Crystal record: CrCo3Rh5 (Imm2)

This crystal was built from CrRh8 (I4/mmm; itself a constructed crystal) by replacing 37.5% of the Rh by Co in an ordered pattern.

Structure relaxed by r2SCAN in the program VASP. Relaxed separately: the machine-learned potential MACE-MPA-0.

Computing times, on virtual CPUs of a shared Intel Xeon server
Method | k-points | One run
r2SCAN (VASP) | 9×9×9 | not given
MACE-MPA-0 | n/a | under 1 s on 1 CPU
PBEsol+DMFT (w2dynamics) | 10×10×10 | 19 min on 16 CPUs
One run is the wall time to compute the 9-atom cell from scratch, at fixed geometry with those k-points, plus any analysis of its bands, orbitals and charges, which differs between methods. DMFT's k-points and times are for primitive cells, which can have fewer atoms, and one run covers its bands and all the iterations of its loop.

r2SCAN tends to overstate a metal's moments. The density of states is a broadened average over interpolated bands, and can be 20% or more from the value at the Fermi level itself. The spins were started parallel, and another order may lie lower. A review of the runs doubts the spin moment per atom, density of states and formation energy from r2SCAN (VASP), as the run may have ended in a false, metastable or unconverged electronic or spin state.

Orthorhombic, Imm2 (No. 44), with a = 3.658 Å, b = 8.035 Å, c = 7.944 Å
Cr 2a (0, 0, 0.998)
Co 4d (0, 0.331, 0.669), 2a (0, 0, 0.662)
Rh 4d (0, 0.337, 0.336), 2a (0, 0, 0.323), 4d (0, 0.330, 0.003)

Property | r2SCAN | MACE-MPA-0
Formation energy (eV/atom) | 0.064 | 0.031
Spin moment per atom (μB) | 1.00 | n/a
Volume per atom (Å³) | 12.97 | 13.01
Bulk modulus (GPa) | n/a | 229
Density of states within 0.4 eV of E_F (states/eV per atom) | 1.27 | n/a

It has no band gap in r2SCAN, and the states at the Fermi level are mainly Rh d and Co d. Dynamical mean-field theory (PBEsol+DMFT in w2dynamics; U = 7.3 eV and J = 0.88 eV on Co d; U = 4.5 eV and J = 0.7 eV on Cr d; U = 4.5 eV and J = 0.67 eV on Rh d) describes the paramagnet at 600 K. Such results depend on U and J. The paramagnet is a Fermi liquid. It has a mass enhancement of 1.8 and unscreened d moments of up to 0.8 μB.

At 0 K, MACE-MPA-0 finds no imaginary vibration in a supercell of 72 atoms. In r2SCAN it is unstable against its elements.